Relaxed structures from a DFT study of an adlayer of AlF on Mo(321)

They can include metastable forms and reference structures, such as a clean host or a free molecule. Learned potentials proposed many of the starting structures, and made any amorphous part.

A slab (Al16F16Mo66), relaxed in rev-vdW-DF2 with the first 30 atoms held:
98
Lattice="9.9571 0 0 -1.9914 11.1768 0 0 0 25" pbc="T T F"
Mo 0 0 6
Mo 7.966 1.863 6
Mo 5.974 3.726 6
Mo 3.983 5.588 6
Mo 1.991 7.451 6
Mo 0 9.314 6
Mo 2.987 0.532 6.841
Mo 0.996 2.395 6.841
Mo 8.961 4.258 6.841
Mo 6.97 6.121 6.841
Mo 4.978 7.983 6.841
Mo 2.987 9.846 6.841
Mo 5.974 1.065 7.683
Mo 3.983 2.927 7.683
Mo 1.991 4.79 7.683
Mo 0 6.653 7.683
Mo 7.966 8.516 7.683
Mo 5.974 10.379 7.683
Mo 8.961 1.597 8.525
Mo 6.97 3.46 8.525
Mo 4.978 5.322 8.525
Mo 2.987 7.185 8.525
Mo 0.996 9.048 8.525
Mo -0.996 10.911 8.525
Mo 3.983 0.266 9.366
Mo 1.991 2.129 9.366
Mo 0 3.992 9.366
Mo 7.966 5.854 9.366
Mo 5.974 7.717 9.366
Mo 3.983 9.58 9.366
Mo 6.976 0.789 10.198
Mo 4.983 2.658 10.193
Mo 2.988 4.521 10.191
Mo 0.988 6.381 10.198
Mo -0.995 8.245 10.218
Mo 6.981 10.106 10.21
Mo 6.011 5.062 11.044
Mo 4.017 6.924 11.024
Mo 2.014 8.78 11.028
Mo 0.033 1.328 11.071
Mo 8 3.193 11.062
Mo 0.034 10.64 11.073
Mo 2.995 1.849 11.887
Mo 1.007 3.701 11.893
Mo -0.982 5.56 11.916
Mo 6.993 7.42 11.902
Mo 4.998 9.287 11.875
Mo 3 11.153 11.868
Mo 5.956 2.386 12.65
Mo 3.994 4.265 12.636
Mo 1.959 6.107 12.617
Mo 7.938 0.516 12.653
Mo -0.017 7.965 12.708
Mo 7.95 9.823 12.704
Mo 2.974 8.491 13.497
Mo 1.046 1.014 13.61
Mo 8.957 2.889 13.609
Mo 6.998 4.771 13.624
Mo 5.031 6.658 13.563
Mo 1.04 10.379 13.588
Mo 4.07 1.554 14.413
Mo 2.142 3.504 14.408
Mo 8.106 7.138 14.544
Mo 6.106 8.986 14.504
Mo 4.084 10.817 14.473
Mo 0.143 5.305 14.555
Al 2.957 6.019 14.986
Al 8.82 0.322 15.08
Al 6.752 2.109 15.133
Al 4.801 3.986 15.136
Al 0.969 7.882 15.171
Al -1.041 9.762 15.165
Al 0.273 2.55 15.825
Al 3.869 8.473 15.84
Al 8.081 4.332 15.99
Al 5.98 6.336 15.955
Al 4.827 0.394 16.632
Al 2.739 2.058 16.698
F 7.194 2.88 16.778
F 5.266 4.788 16.753
Al 1.799 4.691 16.877
F 2.983 6.054 16.942
F 8.53 0.5 16.955
F 0.841 7.845 17.011
F -1.255 9.78 16.989
Al -0.445 6.433 17.094
Al 7.407 8.406 17.099
Al 5.263 10.349 17.056
F 0.988 1.712 17.301
F 8.266 5.082 17.623
F 6.177 7.044 17.594
F 3.984 8.829 17.566
F 3.517 0.83 17.857
F 2.716 3.496 17.905
F 6.076 0.193 18.011
F 0.757 5.468 18.137
F 8.587 7.54 18.204
F 6.414 9.496 18.183

A slab (Al16F16Mo66), relaxed in rev-vdW-DF2 with the first 30 atoms held:
98
Lattice="9.9571 0 0 -1.9914 11.1768 0 0 0 25" pbc="T T F"
Mo 0 0 6
Mo 7.966 1.863 6
Mo 5.974 3.726 6
Mo 3.983 5.588 6
Mo 1.991 7.451 6
Mo 0 9.314 6
Mo 2.987 0.532 6.841
Mo 0.996 2.395 6.841
Mo 8.961 4.258 6.841
Mo 6.97 6.121 6.841
Mo 4.978 7.983 6.841
Mo 2.987 9.846 6.841
Mo 5.974 1.065 7.683
Mo 3.983 2.927 7.683
Mo 1.991 4.79 7.683
Mo 0 6.653 7.683
Mo 7.966 8.516 7.683
Mo 5.974 10.379 7.683
Mo 8.961 1.597 8.525
Mo 6.97 3.46 8.525
Mo 4.978 5.322 8.525
Mo 2.987 7.185 8.525
Mo 0.996 9.048 8.525
Mo -0.996 10.911 8.525
Mo 3.983 0.266 9.366
Mo 1.991 2.129 9.366
Mo 0 3.992 9.366
Mo 7.966 5.854 9.366
Mo 5.974 7.717 9.366
Mo 3.983 9.58 9.366
Mo 6.972 0.786 10.199
Mo 4.972 2.658 10.194
Mo 2.986 4.517 10.206
Mo 0.998 6.386 10.211
Mo -0.989 8.244 10.212
Mo 6.977 10.114 10.201
Mo 0.041 1.329 11.047
Mo 7.995 3.186 11.028
Mo 6.001 5.052 11.027
Mo 2.024 8.776 11.038
Mo 4.019 6.917 11.058
Mo 0.036 10.641 11.081
Mo 2.998 1.85 11.906
Mo 1.005 3.702 11.9
Mo -0.976 5.567 11.88
Mo 6.979 7.427 11.884
Mo 4.997 9.293 11.886
Mo 2.994 11.151 11.885
Mo 5.954 2.384 12.634
Mo 7.935 0.513 12.667
Mo 3.984 4.254 12.671
Mo 1.957 6.101 12.656
Mo -0.023 7.965 12.716
Mo 7.932 9.836 12.656
Mo 8.971 2.911 13.522
Mo 7 4.783 13.532
Mo 1.038 1.023 13.646
Mo 5.044 6.64 13.561
Mo 3.021 8.48 13.558
Mo 1.066 10.357 13.576
Mo 4.117 1.591 14.479
Mo 2.151 3.444 14.502
Mo 8.083 7.115 14.482
Mo 6.039 8.988 14.497
Mo 4.105 10.865 14.489
Mo 0.106 5.283 14.594
Al 8.858 0.259 15.101
Al 6.904 2.173 15.05
Al 4.99 4.146 15.097
Al 2.873 5.899 15.077
Al 1.013 7.854 15.147
Al -1.096 9.59 15.065
Al 0.093 2.578 15.783
Al 2.232 0.629 15.999
Al 7.851 4.581 15.964
Al 3.984 8.194 15.955
F 7.269 2.962 16.738
F 3.426 6.607 16.738
F -0.534 10.306 16.736
Al 5.176 0.832 16.757
Al 7.059 8.197 16.753
F 4.776 4.256 16.915
F 8.692 0.388 16.976
Al 3.418 2.932 16.987
Al 1.139 4.576 17.002
Al -0.616 6.634 17.02
F 0.749 7.943 16.966
Al 5.294 10.298 17.027
F 0.067 3.106 17.52
F 3.925 9.013 17.539
F 2.218 1.49 17.582
F 7.962 5.325 17.577
F 4.598 2.01 18.04
F 8.315 7.742 18.03
F 6.318 0.234 18.081
F 2.49 4.044 18.096
F 6.379 9.284 18.087
F 0.477 5.744 18.213

A slab (Al16F16Mo66), relaxed in rev-vdW-DF2 with the first 30 atoms held:
98
Lattice="9.9571 0 0 -1.9914 11.1768 0 0 0 25" pbc="T T F"
Mo 0 0 6
Mo 7.966 1.863 6
Mo 5.974 3.726 6
Mo 3.983 5.588 6
Mo 1.991 7.451 6
Mo 0 9.314 6
Mo 2.987 0.532 6.841
Mo 0.996 2.395 6.841
Mo 8.961 4.258 6.841
Mo 6.97 6.121 6.841
Mo 4.978 7.983 6.841
Mo 2.987 9.846 6.841
Mo 5.974 1.065 7.683
Mo 3.983 2.927 7.683
Mo 1.991 4.79 7.683
Mo 0 6.653 7.683
Mo 7.966 8.516 7.683
Mo 5.974 10.379 7.683
Mo 8.961 1.597 8.525
Mo 6.97 3.46 8.525
Mo 4.978 5.322 8.525
Mo 2.987 7.185 8.525
Mo 0.996 9.048 8.525
Mo -0.996 10.911 8.525
Mo 3.983 0.266 9.366
Mo 1.991 2.129 9.366
Mo 0 3.992 9.366
Mo 7.966 5.854 9.366
Mo 5.974 7.717 9.366
Mo 3.983 9.58 9.366
Mo 6.975 0.801 10.197
Mo 4.98 2.649 10.197
Mo 2.981 4.52 10.192
Mo 0.994 6.38 10.208
Mo -0.992 8.254 10.206
Mo 6.974 10.111 10.211
Mo 6.015 5.047 11.028
Mo 4.008 6.915 11.025
Mo 0.031 10.643 11.046
Mo 0.036 1.324 11.072
Mo 8.001 3.196 11.05
Mo 2.028 8.778 11.053
Mo 2.999 1.837 11.887
Mo 1.007 3.708 11.897
Mo -0.984 5.568 11.908
Mo 6.992 7.426 11.868
Mo 4.989 9.296 11.891
Mo 3.001 11.156 11.887
Mo 3.973 4.251 12.624
Mo 7.93 0.531 12.651
Mo 5.939 2.373 12.671
Mo 1.984 6.114 12.683
Mo -0.033 7.963 12.652
Mo 7.936 9.829 12.727
Mo 5.011 6.651 13.493
Mo 1.075 1.035 13.606
Mo 8.999 2.899 13.616
Mo 7.007 4.776 13.576
Mo 3.034 8.495 13.569
Mo 1.034 10.345 13.561
Mo 2.208 3.484 14.449
Mo 6.07 9.014 14.433
Mo 4.091 1.54 14.516
Mo 4.059 10.813 14.544
Mo 0.102 5.247 14.554
Mo 8.092 7.18 14.557
Al 8.923 0.328 15.021
Al 4.962 4.055 15.012
Al 6.827 2.053 15.08
Al 3.046 6.018 15.102
Al 0.859 7.68 15.054
Al -0.955 9.742 15.174
Al 5.93 6.503 15.825
Al 0.38 2.526 15.87
Al 7.992 4.273 15.944
Al 2.045 9.84 15.932
F 7.211 2.791 16.754
Al 3.427 2.966 16.84
F 1.369 8.331 16.751
F 8.707 0.499 16.892
F 4.829 4.206 16.9
Al 1.418 4.828 16.946
F 2.793 6.117 16.916
Al 5.306 10.467 16.852
Al 5.022 0.81 16.979
Al -0.847 6.396 16.99
Al 7.339 8.453 17.013
F -1.306 9.806 16.988
F 0.137 3.018 17.524
F 5.943 7.012 17.502
F 8.005 5.05 17.589
F 1.898 10.665 17.55
F 6.355 0.252 18.099
F 4.276 1.983 18.14
F 2.474 3.878 18.093
F 0.478 5.833 18.126
F 6.214 9.447 18.053
F 8.437 7.591 18.191

A slab (Al18F18Mo66), relaxed in rev-vdW-DF2 with the first 30 atoms held:
102
Lattice="9.9571 0 0 -1.9914 11.1768 0 0 0 25" pbc="T T F"
Mo 0 0 6
Mo 7.966 1.863 6
Mo 5.974 3.726 6
Mo 3.983 5.588 6
Mo 1.991 7.451 6
Mo 0 9.314 6
Mo 2.987 0.532 6.841
Mo 0.996 2.395 6.841
Mo 8.961 4.258 6.841
Mo 6.97 6.121 6.841
Mo 4.978 7.983 6.841
Mo 2.987 9.846 6.841
Mo 5.974 1.065 7.683
Mo 3.983 2.927 7.683
Mo 1.991 4.79 7.683
Mo 0 6.653 7.683
Mo 7.966 8.516 7.683
Mo 5.974 10.379 7.683
Mo 8.961 1.597 8.525
Mo 6.97 3.46 8.525
Mo 4.978 5.322 8.525
Mo 2.987 7.185 8.525
Mo 0.996 9.048 8.525
Mo -0.996 10.911 8.525
Mo 3.983 0.266 9.366
Mo 1.991 2.129 9.366
Mo 0 3.992 9.366
Mo 7.966 5.854 9.366
Mo 5.974 7.717 9.366
Mo 3.983 9.58 9.366
Mo 6.972 0.788 10.2
Mo 4.982 2.652 10.201
Mo 2.99 4.513 10.2
Mo 0.999 6.377 10.201
Mo -0.993 8.239 10.2
Mo 6.973 10.103 10.201
Mo 0.026 1.333 11.045
Mo 7.985 3.197 11.045
Mo 6.001 5.058 11.045
Mo 4.002 6.923 11.045
Mo 2.018 8.784 11.045
Mo 0.019 10.649 11.045
Mo 3.002 1.837 11.898
Mo 1.011 3.703 11.888
Mo -0.981 5.563 11.898
Mo 6.985 7.428 11.888
Mo 4.993 9.288 11.898
Mo 3.002 11.154 11.888
Mo 7.968 0.516 12.649
Mo 3.986 4.241 12.649
Mo 0.003 7.967 12.649
Mo 5.971 2.377 12.664
Mo 1.989 6.103 12.664
Mo 7.963 9.828 12.664
Mo 8.974 2.919 13.55
Mo 4.991 6.645 13.55
Mo 1.008 10.37 13.55
Mo 1.032 1.05 13.603
Mo 7.007 4.776 13.603
Mo 3.024 8.501 13.603
Mo 2.19 3.416 14.522
Mo 8.165 7.142 14.522
Mo 4.182 10.867 14.522
Mo 4.149 1.524 14.554
Mo 0.166 5.25 14.554
Mo 6.14 8.976 14.554
Al 8.898 0.276 15.057
Al 6.91 2.145 15.095
Al 4.916 4.001 15.057
Al 2.927 5.871 15.095
Al 0.933 7.727 15.057
Al -1.056 9.596 15.095
Al 0.123 2.573 15.786
Al 6.098 6.298 15.786
Al 2.115 10.024 15.786
Al 2.1 0.725 15.994
Al 8.074 4.45 15.994
Al 4.092 8.176 15.994
F 7.295 2.933 16.776
F 3.313 6.658 16.776
F -0.67 10.384 16.776
F 8.804 0.498 16.917
F 4.822 4.223 16.917
F 0.839 7.949 16.917
Al 5.244 0.81 16.982
Al 3.47 2.872 17.036
Al 1.261 4.535 16.982
Al -0.513 6.598 17.036
Al 7.235 8.261 16.982
Al 5.461 10.323 17.036
F 0.119 3.114 17.524
F 6.093 6.84 17.524
F 2.111 10.565 17.524
F 2.244 1.494 17.619
F 8.219 5.22 17.619
F 4.236 8.946 17.619
F 6.551 0.281 18.13
F 2.568 4.007 18.13
F 8.542 7.732 18.13
F 4.649 2.031 18.167
F 0.666 5.756 18.167
F 6.64 9.482 18.167

A slab (Al18F18Mo66), relaxed in rev-vdW-DF2 with the first 30 atoms held:
102
Lattice="9.9571 0 0 -1.9914 11.1768 0 0 0 25" pbc="T T F"
Mo 0 0 6
Mo 7.966 1.863 6
Mo 5.974 3.726 6
Mo 3.983 5.588 6
Mo 1.991 7.451 6
Mo 0 9.314 6
Mo 2.987 0.532 6.841
Mo 0.996 2.395 6.841
Mo 8.961 4.258 6.841
Mo 6.97 6.121 6.841
Mo 4.978 7.983 6.841
Mo 2.987 9.846 6.841
Mo 5.974 1.065 7.683
Mo 3.983 2.927 7.683
Mo 1.991 4.79 7.683
Mo 0 6.653 7.683
Mo 7.966 8.516 7.683
Mo 5.974 10.379 7.683
Mo 8.961 1.597 8.525
Mo 6.97 3.46 8.525
Mo 4.978 5.322 8.525
Mo 2.987 7.185 8.525
Mo 0.996 9.048 8.525
Mo -0.996 10.911 8.525
Mo 3.983 0.266 9.366
Mo 1.991 2.129 9.366
Mo 0 3.992 9.366
Mo 7.966 5.854 9.366
Mo 5.974 7.717 9.366
Mo 3.983 9.58 9.366
Mo 6.971 0.789 10.2
Mo 4.979 2.652 10.2
Mo 2.988 4.514 10.2
Mo 0.998 6.377 10.199
Mo -0.995 8.24 10.2
Mo 6.971 10.102 10.2
Mo 0.021 1.331 11.042
Mo 7.987 3.195 11.041
Mo 5.995 5.057 11.042
Mo 4.005 6.92 11.042
Mo 2.013 8.782 11.042
Mo 0.022 10.646 11.041
Mo 2.996 1.839 11.893
Mo 1.004 3.702 11.893
Mo -0.987 5.565 11.893
Mo 6.979 7.428 11.893
Mo 4.987 9.29 11.893
Mo 2.996 11.153 11.893
Mo 7.958 0.515 12.649
Mo 5.967 2.378 12.648
Mo 3.975 4.24 12.649
Mo 1.984 6.104 12.649
Mo -0.007 7.966 12.648
Mo 7.958 9.829 12.648
Mo 1.035 1.045 13.582
Mo 9 2.908 13.581
Mo 7.008 4.771 13.581
Mo 5.018 6.634 13.581
Mo 3.026 8.497 13.581
Mo 1.035 10.359 13.581
Mo 4.133 1.539 14.547
Mo 2.142 3.402 14.546
Mo 0.151 5.265 14.546
Mo 8.116 7.128 14.546
Mo 6.125 8.991 14.546
Mo 4.133 10.853 14.547
Al 8.895 0.263 15.053
Al 6.902 2.126 15.052
Al 4.91 3.988 15.052
Al 2.92 5.852 15.052
Al 0.928 7.714 15.052
Al -1.063 9.576 15.051
Al 2.087 0.633 15.936
Al 0.097 2.497 15.935
Al 8.063 4.361 15.935
Al 6.07 6.222 15.936
Al 4.08 8.087 15.935
Al 2.088 9.949 15.935
F 9.258 1.019 16.768
F 7.268 2.883 16.767
F 5.277 4.747 16.768
F 3.284 6.608 16.766
F 1.294 8.472 16.767
F -0.697 10.335 16.768
Al 5.218 0.94 16.944
Al 3.226 2.803 16.944
Al 1.235 4.666 16.943
Al -0.757 6.529 16.944
Al 7.209 8.392 16.943
Al 5.218 10.254 16.944
F 2.138 1.45 17.603
F 0.145 3.312 17.602
F 8.112 5.175 17.602
F 6.12 7.038 17.602
F 4.129 8.9 17.602
F 2.137 10.763 17.603
F 6.586 0.388 18.046
F 4.593 2.25 18.046
F 2.602 4.114 18.045
F 0.611 5.976 18.046
F -1.38 7.84 18.045
F 6.586 9.703 18.045

A slab (Al18F18Mo66), relaxed in rev-vdW-DF2 with the first 30 atoms held:
102
Lattice="9.9571 0 0 -1.9914 11.1768 0 0 0 25" pbc="T T F"
Mo 0 0 6
Mo 7.966 1.863 6
Mo 5.974 3.726 6
Mo 3.983 5.588 6
Mo 1.991 7.451 6
Mo 0 9.314 6
Mo 2.987 0.532 6.841
Mo 0.996 2.395 6.841
Mo 8.961 4.258 6.841
Mo 6.97 6.121 6.841
Mo 4.978 7.983 6.841
Mo 2.987 9.846 6.841
Mo 5.974 1.065 7.683
Mo 3.983 2.927 7.683
Mo 1.991 4.79 7.683
Mo 0 6.653 7.683
Mo 7.966 8.516 7.683
Mo 5.974 10.379 7.683
Mo 8.961 1.597 8.525
Mo 6.97 3.46 8.525
Mo 4.978 5.322 8.525
Mo 2.987 7.185 8.525
Mo 0.996 9.048 8.525
Mo -0.996 10.911 8.525
Mo 3.983 0.266 9.366
Mo 1.991 2.129 9.366
Mo 0 3.992 9.366
Mo 7.966 5.854 9.366
Mo 5.974 7.717 9.366
Mo 3.983 9.58 9.366
Mo 6.972 0.787 10.203
Mo 4.981 2.65 10.2
Mo 2.988 4.512 10.197
Mo 0.998 6.377 10.198
Mo -0.992 8.242 10.199
Mo 6.974 10.105 10.204
Mo 0.024 1.332 11.05
Mo 7.985 3.193 11.045
Mo 6.001 5.056 11.041
Mo 4.004 6.92 11.04
Mo 2.016 8.786 11.043
Mo 0.021 10.652 11.047
Mo 2.998 1.837 11.9
Mo 1.006 3.701 11.891
Mo -0.984 5.562 11.897
Mo 6.986 7.431 11.885
Mo 4.994 9.29 11.892
Mo 2.999 11.151 11.892
Mo 3.984 4.244 12.646
Mo 0.007 7.972 12.638
Mo 7.956 0.507 12.661
Mo 5.964 2.372 12.659
Mo 1.99 6.105 12.651
Mo 7.966 9.831 12.666
Mo 5.003 6.648 13.545
Mo 1.04 1.047 13.609
Mo 8.968 2.907 13.562
Mo 7.001 4.775 13.589
Mo 3.028 8.498 13.592
Mo 1.031 10.364 13.581
Mo 4.138 1.523 14.55
Mo 2.19 3.432 14.517
Mo 8.168 7.157 14.517
Mo 6.146 8.982 14.55
Mo 0.153 5.255 14.551
Mo 4.13 10.819 14.555
Al 4.924 3.998 15.047
Al 0.919 7.708 15.046
Al 8.901 0.274 15.063
Al 6.878 2.082 15.07
Al 2.937 5.892 15.077
Al -1.041 9.613 15.095
Al 0.145 2.581 15.796
Al 6.125 6.296 15.787
Al 8.023 4.335 15.945
Al 2.043 9.928 15.928
Al 2.107 0.741 16.005
Al 4.128 8.174 15.983
F 7.246 2.851 16.767
F 3.333 6.662 16.764
F 1.274 8.433 16.767
F -0.668 10.405 16.793
F 8.794 0.507 16.915
F 4.819 4.26 16.899
Al -0.713 6.464 16.929
Al 5.225 0.837 16.989
Al 3.45 2.918 17.032
Al 1.257 4.601 16.953
Al 7.232 8.302 16.956
Al 5.436 10.343 17.046
F 0.124 3.172 17.524
F 6.112 6.862 17.524
F 2.23 1.545 17.622
F 8.133 5.126 17.597
F 4.225 8.952 17.619
F 2.101 10.692 17.601
F -1.359 7.74 18.046
F 6.546 0.311 18.139
F 2.549 4.082 18.116
F 0.622 5.896 18.058
F 4.644 2.094 18.153
F 6.638 9.494 18.165

A slab (Al18F18Mo66), relaxed in rev-vdW-DF2 with the first 30 atoms held:
102
Lattice="9.9571 0 0 -1.9914 11.1768 0 0 0 25" pbc="T T F"
Mo 0 0 6
Mo 7.966 1.863 6
Mo 5.974 3.726 6
Mo 3.983 5.588 6
Mo 1.991 7.451 6
Mo 0 9.314 6
Mo 2.987 0.532 6.841
Mo 0.996 2.395 6.841
Mo 8.961 4.258 6.841
Mo 6.97 6.121 6.841
Mo 4.978 7.983 6.841
Mo 2.987 9.846 6.841
Mo 5.974 1.065 7.683
Mo 3.983 2.927 7.683
Mo 1.991 4.79 7.683
Mo 0 6.653 7.683
Mo 7.966 8.516 7.683
Mo 5.974 10.379 7.683
Mo 8.961 1.597 8.525
Mo 6.97 3.46 8.525
Mo 4.978 5.322 8.525
Mo 2.987 7.185 8.525
Mo 0.996 9.048 8.525
Mo -0.996 10.911 8.525
Mo 3.983 0.266 9.366
Mo 1.991 2.129 9.366
Mo 0 3.992 9.366
Mo 7.966 5.854 9.366
Mo 5.974 7.717 9.366
Mo 3.983 9.58 9.366
Mo 6.974 0.789 10.202
Mo 4.982 2.651 10.203
Mo 2.988 4.511 10.2
Mo 0.998 6.375 10.196
Mo -0.993 8.24 10.196
Mo 6.973 10.104 10.2
Mo 0.023 1.333 11.046
Mo 7.987 3.196 11.046
Mo 5.999 5.054 11.045
Mo 4.005 6.915 11.039
Mo 2.017 8.783 11.037
Mo 0.023 10.648 11.041
Mo 3 1.837 11.893
Mo 1.004 3.697 11.894
Mo -0.986 5.562 11.899
Mo 6.983 7.429 11.888
Mo 4.993 9.288 11.89
Mo 3.003 11.152 11.889
Mo 1.983 6.098 12.645
Mo 0.007 7.973 12.635
Mo 7.963 0.511 12.651
Mo 5.969 2.374 12.661
Mo 3.973 4.234 12.657
Mo 7.969 9.832 12.653
Mo 1.045 1.043 13.596
Mo 8.992 2.901 13.589
Mo 7.009 4.772 13.592
Mo 4.999 6.635 13.555
Mo 3.024 8.495 13.576
Mo 1.045 10.366 13.572
Mo 4.148 1.526 14.544
Mo 2.14 3.38 14.55
Mo 0.145 5.251 14.546
Mo 8.171 7.172 14.512
Mo 6.138 8.989 14.547
Mo 4.138 10.832 14.547
Al 4.928 3.995 15.05
Al 2.906 5.827 15.049
Al 0.931 7.706 15.039
Al 8.889 0.257 15.056
Al 6.899 2.097 15.067
Al -1.029 9.633 15.076
Al 6.148 6.301 15.794
Al 0.074 2.483 15.935
Al 4.081 8.056 15.925
Al 2.075 9.929 15.924
Al 2.145 0.736 15.989
Al 8.031 4.349 15.951
F 3.286 6.578 16.749
F 9.253 0.996 16.772
F 7.247 2.869 16.779
F 1.29 8.443 16.758
F -0.639 10.403 16.779
F 4.817 4.263 16.893
Al -0.726 6.501 16.924
Al 7.237 8.357 16.93
Al 5.245 10.199 16.941
Al 5.233 0.87 16.963
Al 3.434 2.93 17.038
Al 1.245 4.616 16.958
F 6.122 6.909 17.521
F 2.229 1.542 17.619
F 0.126 3.285 17.597
F 8.124 5.163 17.599
F 4.15 8.846 17.595
F 2.139 10.702 17.6
F 6.617 0.312 18.049
F 0.624 5.952 18.036
F -1.374 7.796 18.036
F 4.65 2.101 18.148
F 2.554 4.104 18.121
F 6.599 9.624 18.059
